Relaxed surfaces of NbTi4N5 (I4/m)

Miller indices refer to the conventional cell with roughly a = 6.8 Å, c = 4.3 Å. A slab's termination, or an adsorbate's site, needn't be the most stable one. Unless it was free, the lattice is the bulk crystal's, which may come from another functional.

A (310) slab (25 N, 5 Nb and 20 Ti atoms), relaxed in r2SCAN:
50
Lattice="4.2702 0 0 2.1351 10.6842 0 0 0 23.4495" pbc="T T F"
N 2.135 10.668 7.331
N 2.135 2.085 7.393
N 4.27 4.273 7.363
N 2.135 6.469 7.383
N 4.27 8.556 7.449
Ti 4.27 2.071 7.579
Nb 2.135 4.283 7.578
Ti 4.27 6.455 7.58
Ti 2.135 8.562 7.603
Ti 4.27 10.68 7.579
N 2.135 0.006 9.605
Nb 4.27 0.003 9.577
Ti 2.135 2.169 9.564
N 4.27 2.19 9.58
N 2.135 4.273 9.643
Ti 4.27 4.29 9.587
Ti 2.135 6.376 9.562
N 4.27 6.413 9.552
N 2.135 8.494 9.61
Ti 4.27 8.537 9.607
N 2.135 2.127 11.677
Ti 4.27 2.122 11.677
Ti 2.135 4.246 11.717
N 4.27 4.221 11.713
N 2.135 6.411 11.725
Nb 4.27 6.411 11.725
Ti 2.135 8.575 11.733
N 4.27 8.6 11.736
Ti 2.135 0.015 11.773
N 4.27 0.01 11.772
N 4.27 2.131 13.844
N 2.135 4.327 13.839
Ti 4.27 4.284 13.842
N 2.135 8.548 13.806
Nb 2.135 2.133 13.873
Ti 2.135 6.445 13.888
N 4.27 6.408 13.897
Ti 4.27 8.531 13.863
N 4.27 10.631 13.87
Ti 2.135 10.652 13.886
Ti 2.135 4.259 15.847
Ti 2.135 0.066 15.87
Ti 4.27 2.141 15.871
Ti 4.27 6.366 15.87
Nb 2.135 8.538 15.872
N 4.27 4.265 16
N 4.27 0.052 16.056
N 2.135 2.153 16.118
N 2.135 6.352 16.066
N 4.27 8.548 16.087

A (001) slab (25 N, 5 Nb and 20 Ti atoms), relaxed in r2SCAN:
50
Lattice="6.7573 0 0 0 6.7573 0 0 0 23.3205" pbc="T T F"
N 3.379 3.379 7.239
N 4.706 0.688 7.334
N 0.688 2.052 7.334
N 6.07 4.706 7.334
N 2.052 6.07 7.334
Nb 0 0 7.523
Ti 2.74 1.364 7.515
Ti 5.394 2.74 7.515
Ti 1.364 4.017 7.515
Ti 4.017 5.394 7.515
N 0 0 9.539
Ti 4.704 0.704 9.519
N 2.679 1.301 9.533
Ti 0.704 2.053 9.519
N 5.456 2.679 9.533
Nb 3.379 3.379 9.487
N 1.301 4.079 9.533
Ti 6.053 4.704 9.519
N 4.079 5.456 9.533
Ti 2.053 6.053 9.519
Nb 0 0 11.66
N 4.681 0.702 11.66
Ti 2.682 1.329 11.66
N 0.702 2.076 11.66
Ti 5.428 2.682 11.66
N 3.379 3.379 11.66
Ti 1.329 4.075 11.66
N 6.055 4.681 11.66
Ti 4.075 5.428 11.66
N 2.076 6.055 11.66
N 0 0 13.781
Ti 4.704 0.704 13.801
N 2.679 1.301 13.788
Ti 0.704 2.053 13.801
N 5.456 2.679 13.788
Nb 3.379 3.379 13.833
N 1.301 4.079 13.788
Ti 6.053 4.704 13.801
N 4.079 5.456 13.788
Ti 2.053 6.053 13.801
Nb 0 0 15.797
Ti 2.74 1.364 15.805
Ti 5.394 2.74 15.805
Ti 1.364 4.017 15.805
Ti 4.017 5.394 15.805
N 4.706 0.688 15.986
N 0.688 2.052 15.986
N 6.07 4.706 15.986
N 2.052 6.07 15.986
N 3.379 3.379 16.081
